Relaxed point defects in Te2SeO7 (Pmn21)

Each is one defect in a periodic cell, named by the atoms that it adds and removes. Nearby atoms may have rearranged, and its site needn't be the most stable one. Unless it was free, the lattice is the bulk crystal's, which may come from another functional.

Sb in place of one Te atom (O56SbSe8Te15, charge -1), loosely relaxed in r2SCAN+rVV10:
80
Lattice="8.5759 -7.3708 0 -8.5759 -7.3708 0 0 -7.3708 -9.5357" pbc="T T T"
Te -1.768 -13.505 -9.496
Te 1.778 -13.492 -9.506
Te 6.837 -13.461 -9.472
O 4.278 -12.285 -9.205
O -4.195 -12.214 -9.168
O -0.028 -21.313 -8.868
O 0.01 -13.998 -8.89
O -4.281 -16.968 -8.654
O 4.296 -16.898 -8.655
O -1.357 -11.581 -8.389
O 1.373 -11.572 -8.39
O -1.388 -18.899 -8.333
O 1.354 -18.847 -8.335
O 2.451 -14.141 -7.856
O -2.429 -14.154 -7.845
O -6.143 -14.12 -7.764
O 6.085 -14.119 -7.836
Se 0.009 -11.356 -7.451
Se -0.007 -18.686 -7.412
Te -2.521 -16.039 -7.092
Te 2.512 -16.014 -7.107
Te -2.526 -8.608 -7.134
Te 2.51 -8.552 -7.148
O -0.006 -9.834 -6.859
O -0.047 -17.168 -6.781
O -4.278 -15.529 -6.477
O 4.279 -15.515 -6.483
O 0.013 -12.518 -6.267
O -0.013 -5.111 -6.223
O -5.658 -10.553 -5.998
O -2.926 -10.567 -6.041
O 2.92 -10.597 -5.981
O 5.655 -10.565 -5.966
O 1.834 -15.357 -5.466
O -1.855 -7.99 -5.465
O -1.849 -15.365 -5.448
O 1.851 -8.016 -5.431
Se -4.276 -10.778 -5.082
Se 4.271 -10.787 -5.046
Te -1.772 -13.476 -4.759
Te 1.76 -6.138 -4.762
Te 1.773 -13.487 -4.714
Te -1.776 -6.113 -4.739
O -4.283 -12.311 -4.507
O 4.305 -12.308 -4.433
O -0.01 -13.972 -4.122
O -0.007 -6.622 -4.127
O -4.259 -9.64 -3.883
O 4.284 -9.626 -3.855
O -1.371 -11.535 -3.678
O 1.362 -11.563 -3.615
O -1.376 -4.213 -3.604
O 1.363 -4.204 -3.618
O -2.45 -14.093 -3.097
O 2.421 -14.143 -3.07
O -2.439 -6.765 -3.082
O 2.434 -6.76 -3.093
Se -0.023 -11.333 -2.705
Se 0.001 -4.001 -2.681
Te -2.527 -8.642 -2.357
Te 2.53 -8.63 -2.368
Te 6.07 -8.599 -2.359
Te -6.086 -8.66 -2.316
O -0.012 -9.795 -2.14
O -0.008 -2.477 -2.084
O 4.292 -8.109 -1.757
O -4.288 -8.153 -1.742
O -0.059 -12.462 -1.506
O 0.005 -5.156 -1.49
O -5.635 -10.589 -1.246
O -2.91 -10.568 -1.226
O 2.959 -10.535 -1.219
O 5.685 -10.5 -1.228
O -6.732 -8.053 -0.684
O -1.841 -8.002 -0.703
O 1.85 -7.989 -0.713
O 6.734 -7.965 -0.711
Se -4.279 -10.772 -0.287
Se 4.326 -10.719 -0.279
Sb -6.756 -6.05 -0.012

Sb in place of one Te atom (O56SbSe8Te15, charge +1), loosely relaxed in r2SCAN+rVV10:
80
Lattice="8.5759 -7.3708 0 -8.5759 -7.3708 0 0 -7.3708 -9.5357" pbc="T T T"
Te 6.757 -13.597 -9.485
Te 1.768 -13.419 -9.487
Sb -6.897 -13.374 -9.342
O 4.302 -12.221 -9.243
O -0.006 -13.935 -8.872
O -0.09 -21.41 -8.802
O 4.137 -17.488 -8.589
O -4.252 -16.908 -8.603
O 1.336 -18.951 -8.466
O -1.399 -18.923 -8.463
O -1.384 -11.556 -8.402
O 1.353 -11.554 -8.29
O -2.523 -14.086 -7.947
O 2.438 -14.145 -7.865
O 6.027 -14.131 -7.839
O -6.167 -14.038 -7.686
Se -0.068 -18.698 -7.504
Se -0.054 -11.344 -7.416
Te 2.492 -16.038 -7.176
Te -2.51 -15.93 -7.169
Te -2.519 -8.664 -7.093
Te 2.547 -8.543 -7.059
O 0.042 -17.157 -6.994
O -0.082 -9.823 -6.808
O 4.26 -15.577 -6.567
O -4.241 -15.438 -6.474
O -0.012 -5.065 -6.291
O -0.07 -12.505 -6.214
O -5.673 -10.545 -5.979
O 2.972 -10.484 -5.995
O 5.718 -10.466 -6.003
O -2.907 -10.515 -5.91
O 1.818 -15.376 -5.536
O -1.73 -15.283 -5.55
O -1.858 -7.971 -5.475
O 1.948 -7.941 -5.357
Se 4.348 -10.713 -5.079
Se -4.315 -10.718 -5.02
Te 1.839 -13.496 -4.861
Te -1.751 -6.08 -4.722
Te 1.808 -6.031 -4.726
Te -1.665 -13.532 -4.647
O 4.355 -12.253 -4.528
O -4.309 -12.222 -4.388
O 0.125 -14.012 -4.102
O 0.037 -6.567 -4.142
O 4.326 -9.576 -3.863
O -4.321 -9.516 -3.863
O 1.453 -11.568 -3.68
O -1.365 -4.176 -3.588
O 1.369 -4.117 -3.605
O 2.678 -14.096 -3.271
O -1.237 -11.811 -3.219
O -2.391 -6.762 -3.085
O 2.502 -6.616 -3.055
O -2.314 -14.337 -3.03
Se 0.008 -3.941 -2.659
Se 0.238 -11.431 -2.558
Te -2.463 -8.647 -2.362
Te -5.972 -8.484 -2.367
Te 2.472 -8.507 -2.409
Te 6.01 -8.755 -2.284
O -0.035 -2.429 -2.038
O 0.124 -9.928 -1.947
O 4.252 -8.19 -1.686
O -4.201 -8.084 -1.73
O 0.024 -5.124 -1.485
O 0.492 -12.645 -1.37
O 5.364 -10.963 -1.273
O 2.663 -10.446 -1.323
O -2.927 -10.483 -1.23
O -5.669 -10.413 -1.16
O -6.588 -7.657 -0.758
O -1.731 -7.98 -0.741
O 1.8 -7.89 -0.748
O 6.618 -8.121 -0.585
Se 3.953 -10.973 -0.435
Se -4.285 -10.684 -0.271
O -5.03 -5.248 -0.177
Te -1.742 -6.106 -0.034

Sb in place of one Te atom (O56SbSe8Te15, atomic moments summing to 0.8 μB), loosely relaxed in r2SCAN+rVV10:
80
Lattice="8.5759 -7.3708 0 -8.5759 -7.3708 0 0 -7.3708 -9.5357" pbc="T T T"
Te -1.764 -13.498 -9.52
Te 1.768 -13.468 -9.502
Te 6.801 -13.529 -9.492
Sb -6.83 -13.391 -9.427
O -4.545 -12.388 -9.355
O 4.28 -12.245 -9.23
O -0.003 -13.976 -8.886
O -0.061 -21.356 -8.825
O 4.233 -17.102 -8.628
O -4.267 -16.929 -8.634
O -1.391 -18.914 -8.395
O 1.355 -18.908 -8.409
O -1.381 -11.576 -8.389
O 1.354 -11.567 -8.363
O -2.461 -14.13 -7.874
O 2.438 -14.14 -7.858
O 6.045 -14.128 -7.86
O -6.149 -14.084 -7.724
Se -0.03 -18.709 -7.461
Se -0.022 -11.35 -7.441
Te -2.511 -15.999 -7.123
Te 2.503 -16.019 -7.131
Te -2.528 -8.63 -7.123
Te 2.53 -8.558 -7.102
O 0.012 -17.181 -6.881
O -0.035 -9.824 -6.853
O -4.259 -15.496 -6.473
O 4.272 -15.534 -6.515
O -0.002 -5.106 -6.263
O -0.021 -12.504 -6.244
O -5.656 -10.553 -5.988
O -2.91 -10.542 -5.98
O 2.943 -10.548 -5.998
O 5.681 -10.53 -5.989
O 1.836 -15.361 -5.484
O -1.798 -15.348 -5.481
O -1.849 -7.975 -5.484
O 1.898 -7.986 -5.396
Se -4.285 -10.757 -5.053
Se 4.303 -10.76 -5.067
Te 1.8 -13.479 -4.78
Te -1.732 -13.506 -4.71
Te -1.761 -6.099 -4.736
Te 1.786 -6.092 -4.735
O -4.283 -12.279 -4.455
O 4.321 -12.29 -4.484
O 0.047 -13.984 -4.114
O 0.013 -6.6 -4.134
O -4.283 -9.594 -3.868
O 4.298 -9.614 -3.862
O 1.399 -11.561 -3.652
O -1.366 -4.193 -3.602
O 1.368 -4.177 -3.6
O -1.332 -11.636 -3.496
O -2.392 -14.193 -3.062
O 2.531 -14.1 -3.146
O -2.42 -6.764 -3.092
O 2.46 -6.702 -3.066
Se 0.002 -3.978 -2.665
Se 0.082 -11.381 -2.645
Te -6.031 -8.568 -2.356
Te -2.496 -8.644 -2.364
Te 2.502 -8.59 -2.38
Te 6.044 -8.676 -2.33
O -0.014 -2.461 -2.056
O 0.056 -9.86 -2.049
O 4.278 -8.153 -1.727
O -4.249 -8.115 -1.748
O -0.002 -5.149 -1.484
O 0.162 -12.547 -1.447
O 2.827 -10.516 -1.272
O 5.565 -10.66 -1.227
O -5.662 -10.486 -1.204
O -2.925 -10.522 -1.233
O -1.801 -7.989 -0.721
O 1.834 -7.96 -0.719
O 6.693 -8.042 -0.661
O -6.676 -7.869 -0.728
Se 4.17 -10.818 -0.335
Se -4.289 -10.72 -0.283

N in place of one O atom (NO55Se8Te16, charge -1), loosely relaxed in r2SCAN+rVV10:
80
Lattice="8.5759 -7.3708 0 -8.5759 -7.3708 0 0 -7.3708 -9.5357" pbc="T T T"
O 4.19 -12.302 -9.374
O -0.023 -13.94 -8.897
O 0.105 -21.345 -8.786
O -4.304 -17.024 -8.693
O 4.298 -16.82 -8.635
O -1.171 -18.973 -8.457
O 1.337 -11.528 -8.476
O -1.395 -11.512 -8.424
O -5.904 -14.096 -8.121
O -2.462 -14.193 -7.926
O 2.427 -14.021 -7.879
O 6.193 -14.074 -7.848
N -5.299 -12.952 -7.847
Se 0.237 -18.716 -7.483
Se -0.015 -11.299 -7.507
Te -2.541 -8.541 -7.227
Te -2.422 -16.042 -7.067
Te 2.517 -15.856 -7.063
Te 2.569 -8.758 -7.055
O 0.064 -9.764 -6.942
O -0.086 -17.214 -6.818
O -4.736 -12.905 -6.771
O -4.251 -15.628 -6.487
O 4.31 -15.386 -6.51
O -0.021 -12.43 -6.304
O 0.013 -5.125 -6.189
O 5.634 -10.649 -6.024
O -2.984 -10.536 -6.014
O 2.887 -10.52 -6.007
O -5.728 -10.434 -5.928
O 1.835 -7.954 -5.512
O -1.803 -7.938 -5.548
O -1.883 -15.329 -5.444
O 1.919 -15.201 -5.411
Se -4.322 -10.681 -5.055
Se 4.299 -10.76 -5.047
Te -1.728 -6.058 -4.928
Te 1.724 -6.094 -4.692
Te -1.852 -13.343 -4.635
Te 1.656 -13.287 -4.612
O 4.191 -12.27 -4.451
O -0.082 -13.969 -4.224
O -4.359 -12.084 -4.229
O -0.052 -6.584 -4.122
O -4.289 -9.4 -3.967
O 4.292 -9.584 -3.902
O -1.4 -11.535 -3.696
O -1.423 -4.143 -3.665
O 1.317 -4.217 -3.566
O 1.285 -11.586 -3.451
O -2.49 -6.683 -3.23
O 2.279 -14.088 -2.964
O -2.534 -14.043 -3.033
O 2.341 -6.787 -3.039
O -0.064 -9.384 -2.895
Se -0.09 -3.977 -2.69
Se -0.145 -11.04 -2.596
Te -6.002 -8.741 -2.498
Te -2.516 -8.496 -2.535
Te 2.508 -8.668 -2.294
Te 6.035 -8.598 -2.272
O -0.026 -2.471 -2.065
O -4.312 -8.083 -1.814
O 4.255 -8.066 -1.732
O -0.163 -13.482 -1.647
O -0.128 -5.158 -1.511
O -5.607 -10.509 -1.381
O -2.886 -10.546 -1.277
O 5.609 -10.407 -1.267
O 2.901 -10.485 -1.087
O -1.788 -7.903 -0.86
O -6.782 -8.126 -0.817
Te 1.423 -13.628 -0.662
O 1.789 -7.989 -0.664
O 6.668 -7.994 -0.591
Se -4.255 -10.767 -0.381
Se 4.326 -10.769 -0.176
Te -1.771 -6.126 -0.012
Te 1.753 -6.083 -0.021
Te 6.927 -6.062 -0.024

N in place of one O atom (NO55Se8Te16, charge +1), loosely relaxed in r2SCAN+rVV10:
80
Lattice="8.5759 -7.3708 0 -8.5759 -7.3708 0 0 -7.3708 -9.5357" pbc="T T T"
Te -6.713 -13.489 -9.5
Te 6.901 -13.439 -9.37
O -4.234 -12.312 -9.29
O 4.367 -12.299 -9.209
O 0.107 -21.408 -8.9
O 0.038 -14.03 -8.927
O -4.239 -16.968 -8.748
O 4.274 -17.028 -8.617
O 1.341 -11.606 -8.483
O -1.4 -11.657 -8.417
O 1.562 -19.09 -8.287
O -1.155 -18.993 -8.315
O -2.499 -14.316 -7.998
O 2.563 -14.092 -8.022
O -6.011 -14.195 -7.881
O 6.248 -14.114 -7.738
Se -0.021 -11.372 -7.532
Te -2.648 -16.221 -7.445
Se 0.206 -18.713 -7.321
Te 2.604 -15.832 -7.292
Te 2.498 -8.687 -7.185
Te -2.438 -8.725 -7.126
O -0.017 -9.804 -7.026
O -4.254 -15.635 -6.595
O 4.32 -15.54 -6.523
O 0.021 -12.428 -6.259
O 0.122 -5.321 -6.256
O 5.573 -10.678 -6.206
O 2.869 -10.558 -6.01
O -2.796 -10.478 -5.985
O 1.8 -15.296 -5.66
O -1.81 -15.585 -5.618
O -1.785 -8.047 -5.474
O 1.86 -8.005 -5.533
N -0.827 -16.585 -5.411
Se -4.264 -10.776 -5.115
Se 4.282 -10.792 -5.134
Te 1.799 -13.441 -4.782
Te -1.71 -6.159 -4.831
Te 1.761 -6.148 -4.802
Te -1.783 -13.197 -4.549
O 4.287 -12.306 -4.521
O -0.285 -16.474 -4.369
O -3.824 -12.223 -4.35
O 0.059 -13.854 -4.104
O 0.035 -6.673 -4.13
O 4.403 -9.616 -3.976
O -4.213 -9.581 -3.892
O -1.269 -11.499 -3.626
O 1.489 -11.53 -3.625
O -1.349 -4.263 -3.592
O 1.374 -4.227 -3.645
O 2.549 -14.178 -3.197
O -2.451 -6.807 -3.188
O 2.479 -6.781 -3.139
O -2.341 -14.043 -2.967
Se 0.155 -11.329 -2.657
Se 0.023 -4.081 -2.664
Te -2.504 -8.668 -2.514
Te -5.994 -8.634 -2.402
Te 2.577 -8.629 -2.427
Te 6.12 -8.591 -2.246
O 0.086 -9.796 -2.126
O 0.023 -2.672 -1.859
O -4.223 -8.18 -1.765
O 4.315 -8.118 -1.755
O 0.043 -5.376 -1.59
O 0.087 -12.478 -1.492
O -5.57 -10.628 -1.288
O -2.809 -10.617 -1.265
O 2.937 -10.549 -1.245
O 5.676 -10.512 -1.232
O -6.654 -8.006 -0.75
O -1.773 -8.042 -0.834
O 1.857 -7.978 -0.781
O 6.714 -7.988 -0.581
Se -4.196 -10.837 -0.389
Se 4.301 -10.779 -0.318
Te 1.728 -6.076 -0.15
Te -1.756 -6.23 -0.068

N in place of one O atom (NO55Se8Te16, charge +3), loosely relaxed in r2SCAN+rVV10:
80
Lattice="8.5759 -7.3708 0 -8.5759 -7.3708 0 0 -7.3708 -9.5357" pbc="T T T"
Te -6.815 -13.597 -9.431
Te 6.81 -13.599 -9.438
O -4.298 -12.27 -9.182
O 4.301 -12.268 -9.183
Se -0.012 -17.685 -9.068
O 0.002 -14.07 -8.893
O -0.003 -21.346 -8.727
O -1.319 -18.613 -8.663
O 1.301 -18.6 -8.66
O -4.256 -16.929 -8.65
O 4.258 -16.931 -8.653
O -1.368 -11.673 -8.366
O 1.38 -11.676 -8.365
O -2.546 -14.197 -7.947
O 2.551 -14.197 -7.946
O -6.164 -14.195 -7.762
O 6.152 -14.195 -7.771
Se 0.006 -11.439 -7.445
Te -2.633 -16.041 -7.275
Te 2.632 -16.042 -7.272
Te -2.492 -8.718 -7.049
Te 2.493 -8.718 -7.043
O 0.007 -9.913 -6.849
O -4.284 -15.553 -6.479
O 4.287 -15.556 -6.482
O 0.003 -12.589 -6.232
O -5.691 -10.573 -6.054
O 5.696 -10.569 -6.056
N -0.02 -16.618 -5.995
O 2.958 -10.598 -5.954
O -2.953 -10.594 -5.95
O -1.767 -15.396 -5.611
O 1.773 -15.389 -5.614
O -1.928 -8.06 -5.367
O 1.932 -8.066 -5.358
O -0.007 -17.412 -5.211
Se -4.362 -10.81 -5.07
Se 4.366 -10.815 -5.073
Te -1.775 -13.541 -4.786
Te 1.779 -13.545 -4.793
Te -1.82 -6.161 -4.732
Te 1.828 -6.164 -4.727
O 4.388 -12.353 -4.509
O -4.378 -12.343 -4.492
O 0.003 -6.618 -4.275
O 0.002 -14.047 -4.171
O -4.378 -9.656 -3.866
O 4.376 -9.67 -3.862
O -1.375 -4.287 -3.583
O 1.372 -4.284 -3.586
O -1.363 -11.649 -3.546
O 1.364 -11.64 -3.55
O -2.449 -14.227 -3.157
O 2.455 -14.225 -3.161
O -2.45 -6.769 -3.076
O 2.448 -6.772 -3.067
Se 0.003 -11.646 -2.613
Se 0 -4.094 -2.641
Te -6.078 -8.69 -2.353
Te -2.571 -8.68 -2.399
Te 2.572 -8.686 -2.393
Te 6.08 -8.696 -2.349
O -0.002 -2.582 -2.032
O -4.312 -8.159 -1.756
O 4.314 -8.163 -1.756
O 0 -10.228 -1.697
O 0.004 -12.91 -1.548
O 0.002 -5.299 -1.498
O -2.98 -10.556 -1.303
O 2.98 -10.562 -1.302
O -5.698 -10.535 -1.146
O 5.699 -10.542 -1.148
O -1.828 -8.057 -0.754
O 1.831 -8.064 -0.747
O -6.756 -8.007 -0.687
O 6.76 -8.014 -0.686
Se -4.288 -10.773 -0.287
Se 4.29 -10.776 -0.286
Te -1.758 -6.16 -0.02
Te 1.764 -6.163 -0.019

N in place of one O atom (NO55Se8Te16, atomic moments summing to 0.8 μB), loosely relaxed in r2SCAN+rVV10:
80
Lattice="8.5759 -7.3708 0 -8.5759 -7.3708 0 0 -7.3708 -9.5357" pbc="T T T"
Te -1.771 -13.452 -9.492
Te 1.77 -13.454 -9.491
Te -6.687 -13.302 -9.414
Te 6.681 -13.3 -9.421
O -4.28 -12.191 -9.16
O 4.278 -12.193 -9.162
O -0.001 -13.964 -8.905
N -0.004 -21.317 -8.672
O -4.282 -16.873 -8.638
O 4.279 -16.872 -8.639
O -1.36 -18.926 -8.372
O 1.355 -18.927 -8.366
O -1.358 -11.564 -8.334
O 1.357 -11.565 -8.334
O -0.006 -7.635 -7.956
O -2.443 -14.105 -7.85
O 2.441 -14.107 -7.85
O -5.97 -14.043 -7.802
O 5.961 -14.042 -7.809
Se -0.001 -11.4 -7.368
Se -0.005 -18.801 -7.27
Te -2.465 -15.984 -7.112
Te 2.464 -15.985 -7.11
Te -2.565 -8.544 -7.107
Te 2.564 -8.549 -7.104
O -0.004 -17.169 -6.965
O -0.001 -9.963 -6.62
O -4.228 -15.501 -6.461
O 4.228 -15.5 -6.461
O -0.001 -12.674 -6.283
O -5.709 -10.514 -5.978
O -2.965 -10.535 -5.983
O 2.968 -10.538 -5.988
O 5.713 -10.514 -5.979
O -1.777 -15.315 -5.471
O 1.777 -15.317 -5.469
O -1.974 -7.92 -5.406
O 1.978 -7.922 -5.401
Se -4.33 -10.737 -5.055
Se 4.333 -10.741 -5.059
Te -1.751 -13.456 -4.728
Te 1.752 -13.457 -4.727
Te -1.829 -6.052 -4.722
Te 1.83 -6.051 -4.718
O -4.372 -12.281 -4.485
O 4.373 -12.288 -4.495
O 0 -6.519 -4.315
O 0 -13.951 -4.052
O -4.322 -9.614 -3.836
O 4.322 -9.623 -3.837
O -1.359 -4.138 -3.631
O 1.36 -4.139 -3.631
O -1.362 -11.573 -3.526
O 1.362 -11.572 -3.527
O -2.475 -14.091 -3.091
O 2.476 -14.089 -3.089
O -2.402 -6.687 -3.055
O 2.401 -6.687 -3.051
Se 0.001 -3.951 -2.672
Se 0.001 -11.378 -2.58
Te -2.535 -8.618 -2.333
Te 2.534 -8.619 -2.334
Te -6.095 -8.545 -2.296
Te 6.094 -8.547 -2.297
O 0.001 -9.856 -1.981
O 0.001 -2.445 -2.038
O -4.287 -8.089 -1.729
O 4.286 -8.091 -1.732
O 0 -5.146 -1.525
O 0 -12.555 -1.39
O -5.69 -10.5 -1.179
O -2.951 -10.5 -1.221
O 2.948 -10.501 -1.22
O 5.688 -10.501 -1.18
O -1.847 -7.955 -0.702
O 1.845 -7.956 -0.703
O -6.712 -7.879 -0.651
O 6.709 -7.882 -0.652
Se -4.316 -10.682 -0.263
Se 4.314 -10.682 -0.263

N in place of one O atom (NO55Se8Te16, charge +2, atomic moments summing to 0.7 μB), loosely relaxed in r2SCAN+rVV10:
80
Lattice="8.5759 -7.3708 0 -8.5759 -7.3708 0 0 -7.3708 -9.5357" pbc="T T T"
Te -6.816 -13.58 -9.481
Te 6.804 -13.586 -9.497
Te -1.762 -13.506 -9.532
Te 1.765 -13.514 -9.524
O -4.312 -12.279 -9.184
O 4.302 -12.276 -9.203
O -0.001 -14.038 -8.883
O -0.008 -21.382 -8.823
Se -0.019 -17.85 -8.806
O -4.286 -16.944 -8.633
O 4.277 -16.944 -8.631
O -1.345 -18.797 -8.485
O 1.316 -18.782 -8.479
O -1.365 -11.628 -8.377
O 1.369 -11.631 -8.375
O -2.51 -14.152 -7.897
O 2.506 -14.159 -7.886
O -6.183 -14.172 -7.799
O 6.157 -14.178 -7.821
Se 0.002 -11.414 -7.438
Te -2.613 -15.991 -7.186
Te 2.615 -15.999 -7.168
Te -2.477 -8.688 -7.084
Te 2.476 -8.688 -7.074
O 0.001 -9.89 -6.835
O -4.32 -15.516 -6.489
O 4.325 -15.521 -6.483
N 0.006 -17.138 -6.324
O 0 -12.576 -6.25
O -5.641 -10.555 -6.037
O -2.913 -10.583 -5.967
O 2.925 -10.583 -5.973
O 5.653 -10.551 -6.046
O 0.006 -18.068 -5.659
O -1.839 -15.395 -5.534
O 1.86 -15.393 -5.51
O -1.877 -8.026 -5.411
O 1.893 -8.033 -5.392
Se -4.305 -10.803 -5.066
Se 4.32 -10.806 -5.076
Te -1.769 -13.543 -4.767
Te 1.774 -13.535 -4.762
Te -1.819 -6.141 -4.734
Te 1.832 -6.145 -4.722
O -4.343 -12.341 -4.501
O 4.357 -12.347 -4.517
O 0.004 -6.572 -4.267
O 0.002 -14.045 -4.15
O -4.311 -9.664 -3.853
O 4.319 -9.672 -3.858
O -1.372 -11.629 -3.592
O 1.363 -11.621 -3.598
O -1.374 -4.252 -3.581
O 1.384 -4.257 -3.578
O -2.439 -14.202 -3.112
O 2.436 -14.178 -3.098
O -2.439 -6.769 -3.086
O 2.441 -6.773 -3.069
Se -0.002 -11.49 -2.662
Se 0.004 -4.052 -2.648
Te -6.059 -8.668 -2.367
Te -2.539 -8.683 -2.36
Te 2.54 -8.691 -2.352
Te 6.061 -8.687 -2.369
O 0.004 -2.539 -2.039
O -0.001 -10.024 -1.904
O -4.293 -8.153 -1.754
O 4.298 -8.167 -1.751
O 0.001 -12.693 -1.508
O 0.002 -5.25 -1.494
O 5.66 -10.562 -1.181
O -5.663 -10.547 -1.192
O -2.93 -10.536 -1.234
O 2.927 -10.547 -1.231
O -6.733 -8.021 -0.693
O -1.832 -8.026 -0.72
O 1.836 -8.036 -0.71
O 6.741 -8.03 -0.702
Se -4.287 -10.765 -0.275
Se 4.281 -10.772 -0.266

One interstitial H atom (HO56Se8Te16, charge +1), loosely relaxed in r2SCAN+rVV10:
81
Lattice="8.5759 -7.3708 0 -8.5759 -7.3708 0 0 -7.3708 -9.5357" pbc="T T T"
Te -1.784 -13.483 -9.514
O 4.252 -12.28 -9.259
O -4.278 -12.247 -9.204
O 0.043 -21.345 -8.883
O 0 -13.976 -8.925
O -4.327 -16.965 -8.666
O 4.303 -16.933 -8.65
O -1.164 -18.804 -8.511
O -1.386 -11.582 -8.398
O 1.346 -11.54 -8.425
O 1.523 -18.867 -8.105
O -6.081 -14.216 -7.929
O 6.198 -14.103 -7.855
O 2.455 -14.006 -7.877
O -2.445 -14.111 -7.846
Se -0.016 -11.356 -7.468
H -6.335 -11.346 -7.369
Se -0.043 -18.632 -7.327
Te 2.531 -15.833 -7.19
Te -2.534 -15.971 -7.125
Te 2.518 -8.7 -7.1
Te -2.502 -8.613 -7.124
O -0.025 -9.835 -6.868
O -0.013 -17.126 -6.719
O -4.301 -15.525 -6.495
O 4.299 -15.448 -6.531
O 0.013 -12.517 -6.283
O -0.089 -5.102 -6.225
O -5.666 -10.596 -6.129
O -2.941 -10.569 -6.059
O 2.94 -10.575 -5.98
O 5.673 -10.564 -6.008
O -1.867 -15.336 -5.467
O 1.866 -15.293 -5.506
O 1.837 -8.019 -5.462
O -1.872 -8.009 -5.443
Se -4.313 -10.821 -5.15
Se 4.321 -10.772 -5.052
Te -1.759 -13.465 -4.748
Te 1.769 -13.435 -4.723
Te 1.747 -6.162 -4.718
Te -1.807 -6.138 -4.692
O -4.321 -12.353 -4.578
O 4.306 -12.286 -4.432
O 0.005 -13.966 -4.13
O -0.024 -6.636 -4.106
O -4.358 -9.67 -3.959
O 4.311 -9.599 -3.876
O -1.369 -11.557 -3.596
O 1.368 -11.548 -3.588
O -1.389 -4.205 -3.611
O 1.353 -4.21 -3.64
O -2.442 -14.109 -3.094
O 2.429 -14.146 -3.087
O 2.431 -6.761 -3.068
O -2.444 -6.774 -3.031
Se -0.006 -11.357 -2.654
Se -0.008 -3.974 -2.7
Te -6.064 -8.687 -2.457
Te 6.066 -8.613 -2.396
Te -2.521 -8.662 -2.33
Te 2.53 -8.645 -2.322
O 0.008 -2.44 -2.133
O -0.014 -9.844 -2.031
O -4.324 -8.183 -1.794
O 4.308 -8.127 -1.748
O 0.021 -12.542 -1.486
O -0.012 -5.114 -1.491
O -5.68 -10.556 -1.277
O -2.942 -10.553 -1.237
O 2.935 -10.528 -1.214
O 5.677 -10.527 -1.235
O -6.773 -8.054 -0.776
O -1.899 -8.016 -0.667
O 1.893 -7.963 -0.669
O 6.762 -7.963 -0.732
Se -4.323 -10.758 -0.315
Se 4.318 -10.734 -0.29
Te -6.767 -6.267 -0.054
Te 6.849 -6.136 0
Te 1.748 -6.047 -0.028

One interstitial H atom (HO56Se8Te16, charge -1), loosely relaxed in r2SCAN+rVV10:
81
Lattice="8.5759 -7.3708 0 -8.5759 -7.3708 0 0 -7.3708 -9.5357" pbc="T T T"
Te -1.759 -13.463 -9.516
Te 1.783 -13.468 -9.52
O -4.27 -12.254 -9.254
O 4.287 -12.264 -9.253
O 0.012 -13.962 -8.896
O 0.01 -21.409 -8.669
O -4.24 -16.949 -8.654
O 4.265 -16.938 -8.661
O -1.335 -18.903 -8.433
O 1.364 -18.911 -8.425
O -1.349 -11.562 -8.378
O 1.38 -11.568 -8.374
O -6.092 -14.173 -7.884
O 6.109 -14.178 -7.889
O -2.45 -14.11 -7.877
O 2.477 -14.115 -7.885
Se 0.012 -18.668 -7.491
Se 0.016 -11.355 -7.432
Te -2.526 -8.618 -7.142
Te 2.546 -8.612 -7.139
Te -2.475 -15.938 -7.041
Te 2.5 -15.944 -7.047
O 0.016 -17.137 -6.891
O 0.016 -9.829 -6.847
O -4.277 -15.504 -6.469
O 4.3 -15.509 -6.469
O 0.012 -12.512 -6.24
O 0.005 -5.04 -6.249
O -5.67 -10.561 -5.969
O -2.93 -10.587 -5.976
O 2.948 -10.58 -5.971
O 5.688 -10.563 -5.978
O -1.828 -7.972 -5.487
O 1.854 -7.965 -5.481
O -1.862 -15.259 -5.408
O 1.879 -15.261 -5.419
Se -4.297 -10.778 -5.051
Se 4.319 -10.782 -5.053
Te -1.758 -6.09 -4.804
Te 1.769 -6.082 -4.797
Te -1.751 -13.316 -4.587
Te 1.781 -13.324 -4.591
O -4.305 -12.297 -4.426
O 4.323 -12.305 -4.438
O 0.005 -6.563 -4.174
O 0.014 -13.954 -4.048
O -4.289 -9.613 -3.867
O 4.32 -9.625 -3.865
O -1.368 -4.179 -3.637
O 1.374 -4.176 -3.634
O -1.318 -11.561 -3.528
O 1.357 -11.578 -3.515
O -2.42 -6.724 -3.132
O 2.42 -6.715 -3.121
O -2.394 -14.083 -2.97
O 2.428 -14.099 -2.979
O 0.033 -9.412 -2.777
Se 0.002 -3.974 -2.705
Se 0.019 -11.073 -2.497
H 0.022 -13.851 -2.377
Te -6.01 -8.664 -2.354
Te 6.033 -8.653 -2.357
Te -2.489 -8.582 -2.411
Te 2.507 -8.582 -2.416
O 0.002 -2.453 -2.103
O -4.264 -8.105 -1.754
O 4.287 -8.093 -1.764
O 0.013 -13.508 -1.463
O 0.003 -5.131 -1.515
O -5.588 -10.522 -1.267
O 5.608 -10.516 -1.273
O -2.866 -10.534 -1.238
O 2.885 -10.525 -1.239
O -1.793 -7.951 -0.76
O 1.816 -7.957 -0.761
O -6.684 -8.101 -0.647
O 6.707 -8.102 -0.647
Se -4.226 -10.742 -0.298
Se 4.247 -10.734 -0.303
Te -6.884 -6.232 -0.039
Te 6.904 -6.235 -0.041
